Relaxed structures: R-3m Bi(0001) on R3m InSe(0001)

3 cells of Bi(0001) on 4 of InSe(0001), with [1-100] along [1-210]; the film is strained by +2.7% and +2.7% in the plane and −3.5% along its normal. The learned potential PET-MAD placed the film on the substrate, for up to three pairs of terminations. DFT then relaxed up to 6 Å on each side of the interface, with the rest of the substrate held and the rest of the film rigid, and the same atoms of each slab alone.

The interface (Bi18In24Se24), relaxed in r2SCAN+rVV10:
66
Lattice="8.044 0 0 -4.022 6.9663 0 0 0 48" pbc="T T F"
Se 0.005 0.006 6.515
Se 4.027 0.006 6.515
Se -2.006 3.489 6.515
Se 2.016 3.489 6.515
In 0.005 2.328 7.788
In 4.027 2.328 7.788
In -2.006 5.812 7.788
In 2.016 5.812 7.788
In 0 2.322 10.584
In 4.022 2.322 10.584
In -2.011 5.805 10.584
In 2.011 5.805 10.584
Se 0 0 11.854
Se 4.022 0 11.854
Se -2.011 3.483 11.854
Se 2.011 3.483 11.854
Se 0 2.322 14.958
Se 4.022 2.322 14.958
Se -2.011 5.805 14.958
Se 2.011 5.805 14.958
In 2.011 1.161 16.228
In 6.033 1.161 16.228
In 0 4.644 16.228
In 4.022 4.644 16.228
In 2.011 1.161 19.016
In 6.033 1.161 19.016
In 0 4.644 19.016
In 4.022 4.644 19.016
Se 0 2.322 20.286
Se 4.022 2.322 20.286
Se -2.011 5.805 20.286
Se 2.011 5.805 20.286
Se 2.011 1.161 23.391
Se 6.033 1.161 23.391
Se 0 4.644 23.391
Se 4.022 4.644 23.391
In 0.004 -0.001 24.653
In 4.019 0.003 24.657
In -2.012 3.488 24.65
In 2.003 3.48 24.657
In 4.024 0.012 27.446
In -2.007 3.503 27.432
In 1.982 3.46 27.447
In -3.993 6.955 27.437
Se 6.066 1.172 28.684
Se 3.998 4.623 28.704
Se -0.006 4.661 28.729
Se 2.019 1.147 28.755
Bi 4.992 0.752 32.006
Bi 1.005 3.106 31.966
Bi -2.974 5.435 31.987
Bi -0.332 0.788 33.531
Bi 3.688 3.121 33.538
Bi -0.322 5.404 33.589
Bi 2.375 0.825 35.906
Bi -1.649 3.142 35.907
Bi 2.377 5.467 35.908
Bi 5.06 0.828 37.459
Bi 1.038 3.151 37.459
Bi -2.984 5.473 37.459
Bi -0.304 0.827 39.961
Bi 3.718 3.15 39.961
Bi -0.304 5.472 39.961
Bi 2.38 0.825 41.504
Bi -1.642 3.147 41.504
Bi 2.38 5.469 41.504

The strained slab of R-3m Bi(0001) alone (Bi18), relaxed in r2SCAN+rVV10:
18
Lattice="8.044 0 0 -4.022 6.9663 0 0 0 23.04" pbc="T T F"
Bi 5.015 0.753 6.757
Bi 0.993 3.075 6.757
Bi -3.029 5.397 6.757
Bi -0.343 0.762 8.333
Bi 3.679 3.084 8.333
Bi -0.343 5.406 8.333
Bi 2.353 0.787 10.709
Bi -1.669 3.109 10.709
Bi 2.353 5.431 10.709
Bi 5.038 0.794 12.265
Bi 1.016 3.116 12.265
Bi -3.006 5.439 12.265
Bi -0.326 0.793 14.767
Bi 3.696 3.115 14.767
Bi -0.326 5.438 14.767
Bi 2.358 0.791 16.31
Bi -1.664 3.113 16.31
Bi 2.358 5.435 16.31
